Relaxed structures: P4/nmm LaOBr(001) on Fd-3m Ge(110)

4 cells of LaOBr(001) on 3 of Ge(110), with [100] along [1-10]; the film is strained by +2.4% and −3.4% in the plane and +1.1% along its normal. The learned potential PET-MAD placed the film on the substrate, for up to three pairs of terminations. DFT then relaxed up to 6 Å on each side of the interface, with the rest of the substrate held and the rest of the film rigid, and the same atoms of each slab alone.

The interface (24 Br, 66 Ge, 6 H, 24 La and 24 O atoms), relaxed in r2SCAN+rVV10:
144
Lattice="4.0008 0 0 0 16.974 0 0 0 57.6" pbc="T T F"
H 0.011 1.942 6.535
H 2.002 5.136 6.531
H 0.011 7.6 6.535
H 2.002 10.793 6.531
H 0.011 13.258 6.535
H 2.002 16.451 6.531
Ge 0.004 2.852 7.776
Ge 2.004 4.229 7.776
Ge 0.004 8.509 7.776
Ge 2.004 9.887 7.776
Ge 0.004 14.168 7.776
Ge 2.004 15.545 7.776
Ge 2.004 0.001 9.748
Ge 0.004 1.418 9.747
Ge 2.004 5.659 9.748
Ge 0.004 7.076 9.747
Ge 2.004 11.317 9.748
Ge 0.004 12.734 9.747
Ge 2.003 4.246 11.75
Ge 2.003 9.904 11.75
Ge 2.003 15.562 11.75
Ge 0.002 2.829 11.75
Ge 0.002 8.487 11.75
Ge 0.002 14.145 11.75
Ge 2 0 13.751
Ge 0 1.415 13.751
Ge 2 5.658 13.751
Ge 0 7.072 13.751
Ge 2 11.316 13.751
Ge 0 12.73 13.751
Ge 0 2.829 15.751
Ge 2 4.244 15.751
Ge 0 8.487 15.751
Ge 2 9.902 15.751
Ge 0 14.145 15.751
Ge 2 15.559 15.751
Ge 2 0 17.752
Ge 0 1.415 17.752
Ge 2 5.658 17.752
Ge 0 7.072 17.752
Ge 2 11.316 17.752
Ge 0 12.73 17.752
Ge 0 2.829 19.752
Ge 2 4.244 19.752
Ge 0 8.487 19.752
Ge 2 9.902 19.752
Ge 0 14.145 19.752
Ge 2 15.559 19.752
Ge 2 0 21.752
Ge 0 1.415 21.752
Ge 2 5.658 21.752
Ge 0 7.072 21.752
Ge 2 11.316 21.752
Ge 0 12.73 21.752
Ge 3.999 2.846 23.736
Ge 1.999 4.254 23.749
Ge 4 8.503 23.734
Ge 1.999 9.915 23.783
Ge 4 14.137 23.78
Ge 1.999 15.581 23.773
Ge 3.999 7.043 25.714
Ge 1.998 0.04 25.773
Ge 3.998 1.468 25.782
Ge 1.998 5.631 25.765
Ge 3.999 12.634 25.784
Ge 1.999 11.21 25.879
Ge 3.999 14.549 27.224
Ge 3.997 3.322 27.382
Ge 3.998 8.772 27.408
Ge 1.999 15.778 27.938
Ge 1.997 4.61 28.062
Ge 1.997 10.021 28.123
Br 3.999 7.571 30.382
Br 3.999 12.072 30.526
Br 3.999 3.118 30.607
Br 3.999 16.115 30.767
La 1.998 5.449 32.033
La 1.998 9.775 32.004
La 1.998 1.191 32.241
La 1.998 13.986 32.201
O 3.999 5.491 33.239
O 1.998 7.606 33.192
O 3.999 9.722 33.22
O 1.998 3.387 33.318
O 1.998 11.815 33.301
O 3.999 1.243 33.448
O 3.999 13.945 33.42
O 1.998 16.075 33.431
La 3.998 7.612 34.421
La 3.998 3.386 34.546
La 3.999 11.815 34.527
La 3.999 16.073 34.64
Br 1.998 1.233 36.035
Br 1.998 5.476 36.035
Br 1.998 9.72 36.035
Br 1.998 13.963 36.035
Br 3.999 3.354 38.09
Br 3.999 7.598 38.09
Br 3.999 11.841 38.09
Br 3.999 16.085 38.09
La 1.998 1.233 39.594
La 1.998 5.477 39.594
La 1.998 9.72 39.594
La 1.998 13.964 39.594
O 3.999 1.233 40.81
O 1.998 3.355 40.796
O 3.999 5.477 40.81
O 1.998 7.598 40.796
O 3.999 9.72 40.81
O 1.998 11.842 40.796
O 3.999 13.964 40.81
O 1.998 16.085 40.796
La 3.999 3.355 42.012
La 3.999 7.598 42.012
La 3.999 11.842 42.012
La 3.999 16.085 42.012
Br 1.998 1.233 43.516
Br 1.998 5.476 43.516
Br 1.998 9.72 43.516
Br 1.998 13.963 43.516
Br 3.999 3.354 45.571
Br 3.999 7.598 45.571
Br 3.999 11.841 45.571
Br 3.999 16.085 45.571
La 2 1.236 47.068
La 2 5.479 47.068
La 2 9.723 47.068
La 2 13.966 47.068
O 0.003 1.235 48.29
O 2.002 3.355 48.278
O 0.003 5.479 48.29
O 2.002 7.599 48.278
O 0.003 9.722 48.29
O 2.002 11.842 48.278
O 0.003 13.966 48.29
O 2.002 16.086 48.278
La 0 3.354 49.493
La 0 7.597 49.493
La 0 11.841 49.493
La 0 16.084 49.493
Br 1.995 1.234 51.086
Br 1.995 5.478 51.086
Br 1.995 9.721 51.086
Br 1.995 13.965 51.086

The strained slab of P4/nmm LaOBr(001) alone (24 Br, 24 La and 24 O atoms), relaxed in r2SCAN+rVV10:
72
Lattice="4.0008 0 0 0 16.974 0 0 0 33.6" pbc="T T F"
Br 3.996 3.353 6.522
Br 3.996 7.597 6.522
Br 3.997 11.84 6.521
Br 3.997 16.084 6.522
La 1.996 1.231 8.115
La 1.995 5.474 8.115
La 1.996 9.718 8.115
La 1.995 13.962 8.115
O 3.997 1.231 9.332
O 1.997 3.353 9.311
O 3.997 5.475 9.331
O 1.997 7.597 9.31
O 3.997 9.718 9.331
O 1.997 11.84 9.31
O 3.997 13.962 9.331
O 1.997 16.084 9.311
La 3.997 3.353 10.528
La 3.997 7.597 10.528
La 3.997 11.84 10.528
La 3.997 16.084 10.528
Br 1.997 1.231 12.034
Br 1.997 5.474 12.034
Br 1.997 9.718 12.034
Br 1.997 13.961 12.034
Br 3.998 3.353 14.089
Br 3.998 7.596 14.089
Br 3.998 11.839 14.089
Br 3.998 16.083 14.089
La 1.997 1.231 15.593
La 1.997 5.475 15.593
La 1.997 9.718 15.593
La 1.997 13.962 15.593
O 3.997 1.231 16.809
O 1.997 3.353 16.795
O 3.997 5.475 16.809
O 1.997 7.596 16.795
O 3.997 9.718 16.809
O 1.997 11.84 16.795
O 3.997 13.962 16.809
O 1.997 16.083 16.795
La 3.997 3.353 18.011
La 3.997 7.596 18.011
La 3.997 11.84 18.011
La 3.997 16.083 18.011
Br 1.997 1.231 19.515
Br 1.997 5.474 19.515
Br 1.997 9.718 19.515
Br 1.997 13.961 19.515
Br 3.998 3.353 21.57
Br 3.998 7.596 21.57
Br 3.998 11.839 21.57
Br 3.998 16.083 21.57
La 1.998 1.234 23.067
La 1.998 5.477 23.067
La 1.998 9.721 23.067
La 1.998 13.964 23.067
O 0.002 1.233 24.289
O 2 3.353 24.276
O 0.002 5.477 24.289
O 2 7.597 24.276
O 0.002 9.72 24.289
O 2 11.84 24.276
O 0.002 13.964 24.289
O 2 16.084 24.276
La 3.999 3.352 25.492
La 3.999 7.595 25.492
La 3.999 11.839 25.492
La 3.999 16.082 25.492
Br 1.994 1.232 27.085
Br 1.994 5.476 27.085
Br 1.994 9.719 27.085
Br 1.994 13.963 27.085
